Relaxed structures: P-6m2 TaN(10-10) on P-6m2 NbN(10-10)

1 cell of TaN(10-10) on 1 of NbN(10-10), with [0001] along [0001]; the film is strained by +0.6% and −0.3% in the plane and +0.0% along its normal. The learned potential PET-MAD placed the film on the substrate, for up to three pairs of terminations. DFT then relaxed up to 6 Å on each side of the interface, with the rest of the substrate held and the rest of the film rigid, and the same atoms of each slab alone.

The interface (10 N, 5 Nb and 5 Ta atoms), relaxed in r2SCAN+rVV10:
20
Lattice="2.8728 0 0 0 2.9481 0 0 0 38.4" pbc="T T F"
Nb 2.872 2.946 7.568
N 1.434 1.471 8.411
Nb 2.872 1.473 10.095
N 1.434 2.947 10.956
Nb 0 0 12.659
N 1.436 1.474 13.51
Nb 0.001 1.474 15.219
N 1.437 0 16.063
Nb 0.001 0 17.824
N 1.437 1.474 18.418
N 0.001 0.001 20.082
Ta 1.438 1.475 20.638
N 0.001 1.474 22.423
Ta 1.437 0.001 23.256
N 0.001 0.001 24.953
Ta 1.437 1.475 25.799
N 2.871 1.474 27.48
Ta 1.439 0.001 28.33
N 0 0.003 30.015
Ta 1.438 1.477 30.843

The slab of P-6m2 NbN(10-10) alone (5 N and 5 Nb atoms), relaxed in r2SCAN+rVV10:
10
Lattice="2.8728 0 0 0 2.9481 0 0 0 24" pbc="T T F"
Nb 2.872 2.946 6.559
N 1.434 1.471 7.401
Nb 2.872 1.473 9.085
N 1.434 2.947 9.946
Nb 0 0 11.649
N 1.436 1.474 12.5
Nb 0 1.474 14.216
N 1.436 0.001 15.063
Nb 2.872 0.001 16.825
N 1.436 1.474 17.429

The strained slab of P-6m2 TaN(10-10) alone (5 N and 5 Ta atoms), relaxed in r2SCAN+rVV10:
10
Lattice="2.8728 0 0 0 2.9481 0 0 0 24" pbc="T T F"
N 2.872 0.002 6.617
Ta 1.436 1.476 7.214
N 2.872 1.476 8.971
Ta 1.435 0.002 9.808
N 2.872 0.003 11.506
Ta 1.435 1.477 12.352
N 2.869 1.476 14.033
Ta 1.437 0.003 14.883
N 2.87 0.005 16.567
Ta 1.436 1.479 17.396
